Relaxed crystal structures

MoSi7Se8S8 (P1), relaxed in r2SCAN+rVV10:
{"group": "P1", "cell": {"a": 6.724, "b": 7.668, "c": 12.522, "alpha": 90.21, "beta": 109.16, "gamma": 88.79}, "sites": [["Mo", "1a", 0.1338, 0.1386, 0.0654], ["Si", "1a", 0.1273, 0.1316, 0.5629], ["Si", "1a", 0.8721, 0.6294, 0.1878], ["Si", "1a", 0.8749, 0.6378, 0.6843], ["Si", "1a", 0.8694, 0.8602, 0.9371], ["Si", "1a", 0.8721, 0.8715, 0.4366], ["Si", "1a", 0.1268, 0.3649, 0.3186], ["Si", "1a", 0.1372, 0.3751, 0.8076], ["Se", "1a", 0.2744, 0.1203, 0.2687], ["Se", "1a", 0.2717, 0.1273, 0.7554], ["Se", "1a", 0.7295, 0.6235, 0.995], ["Se", "1a", 0.7275, 0.6372, 0.4917], ["Se", "1a", 0.7306, 0.8734, 0.7437], ["Se", "1a", 0.7318, 0.8728, 0.2432], ["Se", "1a", 0.2845, 0.3827, -0.0008], ["Se", "1a", 0.2655, 0.3724, 0.511], ["S", "1a", 0.2077, 0.6062, 0.2591], ["S", "1a", 0.2109, 0.6191, 0.7489], ["S", "1a", 0.7759, 0.1051, 0.9896], ["S", "1a", 0.7918, 0.1201, 0.4914], ["S", "1a", 0.7913, 0.3859, 0.2445], ["S", "1a", 0.8011, 0.3922, 0.741], ["S", "1a", 0.2036, 0.865, 0.0068], ["S", "1a", 0.2075, 0.8832, 0.5077]]}

MoSi6PSe8S8 (P1), relaxed in r2SCAN+rVV10:
{"group": "P1", "cell": {"a": 6.763, "b": 7.666, "c": 12.525, "alpha": 90.11, "beta": 109.53, "gamma": 88.11}, "sites": [["Mo", "1a", 0.149, 0.1494, 0.0707], ["Si", "1a", 0.127, 0.1313, 0.564], ["Si", "1a", 0.8715, 0.6292, 0.1874], ["Si", "1a", 0.874, 0.6363, 0.6818], ["P", "1a", 0.8733, 0.8593, 0.9374], ["Si", "1a", 0.8714, 0.874, 0.4355], ["Si", "1a", 0.1283, 0.3622, 0.3197], ["Si", "1a", 0.1424, 0.3772, 0.809], ["Se", "1a", 0.2812, 0.1181, 0.2736], ["Se", "1a", 0.2728, 0.1259, 0.7571], ["Se", "1a", 0.7243, 0.6231, 0.9929], ["Se", "1a", 0.7235, 0.6417, 0.4891], ["Se", "1a", 0.7251, 0.8708, 0.7414], ["Se", "1a", 0.7321, 0.8755, 0.2411], ["Se", "1a", 0.2958, 0.3897, 0.999], ["Se", "1a", 0.2625, 0.3724, 0.5129], ["S", "1a", 0.2058, 0.6031, 0.258], ["S", "1a", 0.2082, 0.6211, 0.7467], ["S", "1a", 0.7997, 0.1073, 0.9893], ["S", "1a", 0.7922, 0.1225, 0.4912], ["S", "1a", 0.7928, 0.3868, 0.2448], ["S", "1a", 0.8062, 0.3923, 0.7411], ["S", "1a", 0.2018, 0.8768, 0.0126], ["S", "1a", 0.2057, 0.882, 0.5083]]}

MoSi6PSe8S8 (P1), relaxed in r2SCAN+rVV10:
{"group": "P1", "cell": {"a": 6.429, "b": 7.71, "c": 12.004, "alpha": 88.35, "beta": 99.32, "gamma": 90.29}, "sites": [["Mo", "1a", -0.0099, 0.1359, 0.11], ["Si", "1a", 0.1241, 0.1443, 0.5611], ["Si", "1a", 0.9218, 0.6277, 0.1801], ["Si", "1a", 0.8491, 0.6277, 0.6896], ["P", "1a", 0.803, 0.8761, 0.9376], ["Si", "1a", 0.9039, 0.8818, 0.4407], ["Si", "1a", 0.1903, 0.3717, 0.3136], ["Si", "1a", 0.069, 0.3627, 0.8164], ["Se", "1a", 0.3329, 0.1392, 0.2556], ["Se", "1a", 0.2178, 0.1259, 0.7508], ["Se", "1a", 0.7058, 0.6183, 1.0068], ["Se", "1a", 0.7393, 0.6417, 0.4975], ["Se", "1a", 0.6941, 0.868, 0.7489], ["Se", "1a", 0.7879, 0.8772, 0.2466], ["Se", "1a", 0.1825, 0.3558, 1.0019], ["Se", "1a", 0.2682, 0.3955, 0.5045], ["S", "1a", 0.252, 0.6233, 0.2396], ["S", "1a", 0.1747, 0.6087, 0.7542], ["S", "1a", 0.6511, 0.0866, 0.9802], ["S", "1a", 0.7952, 0.1226, 0.4918], ["S", "1a", 0.8502, 0.3698, 0.2442], ["S", "1a", 0.7391, 0.3854, 0.7452], ["S", "1a", 0.1131, 0.9026, 0.0019], ["S", "1a", 0.2297, 0.9013, 0.5058]]}

MoSi7Se8S7Cl (P1), relaxed in r2SCAN+rVV10:
{"group": "P1", "cell": {"a": 6.467, "b": 7.677, "c": 12.033, "alpha": 88.27, "beta": 99.62, "gamma": 90.04}, "sites": [["Mo", "1a", -0.0079, 0.1297, 0.113], ["Si", "1a", 0.123, 0.1395, 0.5609], ["Si", "1a", 0.9189, 0.6223, 0.1763], ["Si", "1a", 0.8405, 0.6276, 0.6857], ["Si", "1a", 0.8069, 0.8554, 0.9313], ["Si", "1a", 0.9029, 0.8785, 0.4387], ["Si", "1a", 0.1887, 0.3684, 0.3147], ["Si", "1a", 0.0598, 0.3596, 0.8141], ["Se", "1a", 0.3288, 0.1335, 0.2548], ["Se", "1a", 0.2111, 0.1212, 0.751], ["Se", "1a", 0.6868, 0.613, 1.0096], ["Se", "1a", 0.74, 0.6365, 0.4928], ["Se", "1a", 0.6848, 0.8679, 0.7427], ["Se", "1a", 0.7896, 0.875, 0.2445], ["Se", "1a", 0.1683, 0.3545, 1.0001], ["Se", "1a", 0.2709, 0.3899, 0.5052], ["S", "1a", 0.2484, 0.6179, 0.2379], ["S", "1a", 0.1648, 0.606, 0.7528], ["Cl", "1a", 0.6464, 0.0843, 0.976], ["S", "1a", 0.7961, 0.1207, 0.4899], ["S", "1a", 0.8518, 0.3648, 0.2455], ["S", "1a", 0.7323, 0.3833, 0.741], ["S", "1a", 0.1146, 0.8968, 0.0066], ["S", "1a", 0.2271, 0.8954, 0.5056]]}

MoSi7Se8S7Cl (P1), relaxed in r2SCAN+rVV10:
{"group": "P1", "cell": {"a": 6.53, "b": 10.015, "c": 12.121, "alpha": 50.87, "beta": 101.96, "gamma": 96.22}, "sites": [["Mo", "1a", 0.0075, 0.1327, 0.0408], ["Si", "1a", 0.1061, 0.1394, 0.4916], ["Si", "1a", 0.895, 0.6246, 0.8657], ["Si", "1a", 0.8676, 0.6279, 0.372], ["Si", "1a", 0.8413, 0.8508, 0.0049], ["Si", "1a", 0.886, 0.8882, 0.49], ["Si", "1a", 0.1653, 0.3684, 0.1318], ["Si", "1a", 0.0842, 0.3562, 0.6415], ["Se", "1a", 0.3262, 0.1407, 0.1943], ["Se", "1a", 0.209, 0.1126, 0.6955], ["Se", "1a", 0.7424, 0.645, 0.6673], ["Se", "1a", 0.6992, 0.622, 0.1903], ["Se", "1a", 0.7164, 0.8424, 0.8187], ["Se", "1a", 0.771, 0.8974, 0.2893], ["Se", "1a", 0.2046, 0.346, 0.8329], ["Se", "1a", 0.2367, 0.3892, 0.3121], ["S", "1a", 0.2204, 0.6217, 0.9401], ["S", "1a", 0.1935, 0.5888, 0.4565], ["Cl", "1a", 0.6737, 0.0838, 0.9166], ["S", "1a", 0.778, 0.1247, 0.4262], ["S", "1a", 0.8356, 0.3591, 0.0468], ["S", "1a", 0.7529, 0.4011, 0.5513], ["S", "1a", 0.1434, 0.8934, 0.0679], ["S", "1a", 0.2113, 0.9007, 0.5535]]}

MoSi7Se8S7Cl (P1), relaxed in optB88-vdW:
{"group": "P1", "cell": {"a": 6.498, "b": 10.078, "c": 12.206, "alpha": 50.8, "beta": 101.58, "gamma": 96.07}, "sites": [["Mo", "1a", 0.0075, 0.1324, 0.0431], ["Si", "1a", 0.1068, 0.1392, 0.4936], ["Si", "1a", 0.8908, 0.6242, 0.865], ["Si", "1a", 0.8669, 0.6282, 0.3709], ["Si", "1a", 0.841, 0.8527, 0.0032], ["Si", "1a", 0.8818, 0.8878, 0.4894], ["Si", "1a", 0.1658, 0.3686, 0.1331], ["Si", "1a", 0.0866, 0.356, 0.6437], ["Se", "1a", 0.328, 0.1384, 0.1963], ["Se", "1a", 0.2123, 0.1095, 0.6995], ["Se", "1a", 0.7348, 0.6421, 0.6674], ["Se", "1a", 0.6961, 0.6214, 0.1892], ["Se", "1a", 0.7119, 0.8461, 0.8154], ["Se", "1a", 0.7669, 0.9001, 0.2861], ["Se", "1a", 0.2066, 0.3482, 0.835], ["Se", "1a", 0.2387, 0.392, 0.3128], ["S", "1a", 0.2208, 0.6224, 0.9387], ["S", "1a", 0.1971, 0.5898, 0.4562], ["Cl", "1a", 0.6728, 0.0882, 0.9159], ["S", "1a", 0.7742, 0.1248, 0.4278], ["S", "1a", 0.8324, 0.3567, 0.0489], ["S", "1a", 0.751, 0.4005, 0.552], ["S", "1a", 0.146, 0.8958, 0.0674], ["S", "1a", 0.2115, 0.8998, 0.5535]]}

MoSi7Se8S7F (P1), relaxed in r2SCAN+rVV10:
{"group": "P1", "cell": {"a": 6.583, "b": 9.9, "c": 12.1, "alpha": 50.58, "beta": 105.32, "gamma": 97.76}, "sites": [["Mo", "1a", 0.0068, 0.1284, 0.0397], ["Si", "1a", 0.1191, 0.1359, 0.4975], ["Si", "1a", 0.89, 0.6301, 0.8579], ["Si", "1a", 0.8665, 0.625, 0.3682], ["Si", "1a", 0.8423, 0.8541, -0.0009], ["Si", "1a", 0.8852, 0.8912, 0.4823], ["Si", "1a", 0.1635, 0.368, 0.1355], ["Si", "1a", 0.0949, 0.3519, 0.6465], ["Se", "1a", 0.3211, 0.1326, 0.2057], ["Se", "1a", 0.2319, 0.107, 0.7063], ["Se", "1a", 0.7364, 0.6489, 0.6551], ["Se", "1a", 0.6969, 0.623, 0.1786], ["Se", "1a", 0.7129, 0.8536, 0.8049], ["Se", "1a", 0.7631, 0.9002, 0.2771], ["Se", "1a", 0.2119, 0.3417, 0.8421], ["Se", "1a", 0.2471, 0.3885, 0.3187], ["S", "1a", 0.2185, 0.6228, 0.9432], ["S", "1a", 0.1956, 0.5893, 0.4611], ["F", "1a", 0.7251, 0.0394, 0.9324], ["S", "1a", 0.7868, 0.1317, 0.4192], ["S", "1a", 0.8315, 0.3609, 0.039], ["S", "1a", 0.76, 0.393, 0.5482], ["S", "1a", 0.1503, 0.8862, 0.0743], ["S", "1a", 0.2143, 0.8925, 0.5596]]}

TcSi7Se8S7F (P1), relaxed in r2SCAN+rVV10:
{"group": "P1", "cell": {"a": 6.785, "b": 9.629, "c": 12.347, "alpha": 51.48, "beta": 109.19, "gamma": 102.15}, "sites": [["Tc", "1a", 0.0368, 0.1638, 0.0054], ["Si", "1a", 0.1245, 0.1395, 0.4949], ["Si", "1a", 0.8858, 0.6224, 0.8627], ["Si", "1a", 0.8625, 0.6226, 0.3692], ["Si", "1a", 0.8386, 0.8486, 0.0032], ["Si", "1a", 0.8742, 0.8741, 0.4919], ["Si", "1a", 0.1654, 0.3731, 0.1346], ["Si", "1a", 0.1257, 0.3758, 0.6319], ["Se", "1a", 0.3214, 0.1405, 0.1998], ["Se", "1a", 0.2656, 0.1317, 0.6927], ["Se", "1a", 0.7362, 0.6269, 0.6664], ["Se", "1a", 0.7044, 0.6098, 0.1798], ["Se", "1a", 0.7027, 0.8347, 0.8148], ["Se", "1a", 0.7229, 0.8721, 0.297], ["Se", "1a", 0.2532, 0.3837, 0.8176], ["Se", "1a", 0.2458, 0.3975, 0.3153], ["S", "1a", 0.2108, 0.6361, 0.9493], ["S", "1a", 0.1923, 0.6214, 0.4403], ["F", "1a", 0.727, 0.0323, 0.9387], ["S", "1a", 0.7913, 0.1177, 0.4342], ["S", "1a", 0.8414, 0.3414, 0.0356], ["S", "1a", 0.7904, 0.3759, 0.5512], ["S", "1a", 0.152, 0.9065, 0.059], ["S", "1a", 0.2058, 0.895, 0.5517]]}

WSi7Se8S7F (P1), relaxed in r2SCAN+rVV10:
{"group": "P1", "cell": {"a": 6.584, "b": 9.892, "c": 12.084, "alpha": 50.42, "beta": 105.21, "gamma": 97.47}, "sites": [["W", "1a", 0.0068, 0.1238, 0.0459], ["Si", "1a", 0.1192, 0.1368, 0.4986], ["Si", "1a", 0.8904, 0.6297, 0.8567], ["Si", "1a", 0.8668, 0.6263, 0.3673], ["Si", "1a", 0.8422, 0.8555, 0.998], ["Si", "1a", 0.8869, 0.8945, 0.4806], ["Si", "1a", 0.1644, 0.3665, 0.1374], ["Si", "1a", 0.0918, 0.3512, 0.6484], ["Se", "1a", 0.321, 0.1279, 0.2112], ["Se", "1a", 0.2293, 0.1052, 0.7088], ["Se", "1a", 0.7356, 0.6521, 0.652], ["Se", "1a", 0.6939, 0.6264, 0.1771], ["Se", "1a", 0.7125, 0.8539, 0.8041], ["Se", "1a", 0.7693, 0.9064, 0.2723], ["Se", "1a", 0.2058, 0.3391, 0.8452], ["Se", "1a", 0.2464, 0.39, 0.3191], ["S", "1a", 0.2183, 0.6215, 0.9434], ["S", "1a", 0.1951, 0.5879, 0.463], ["F", "1a", 0.7285, 0.0444, 0.9295], ["S", "1a", 0.7876, 0.1354, 0.4173], ["S", "1a", 0.8339, 0.3575, 0.0388], ["S", "1a", 0.7576, 0.3955, 0.5472], ["S", "1a", 0.1494, 0.8843, 0.0766], ["S", "1a", 0.2147, 0.8918, 0.5621]]}
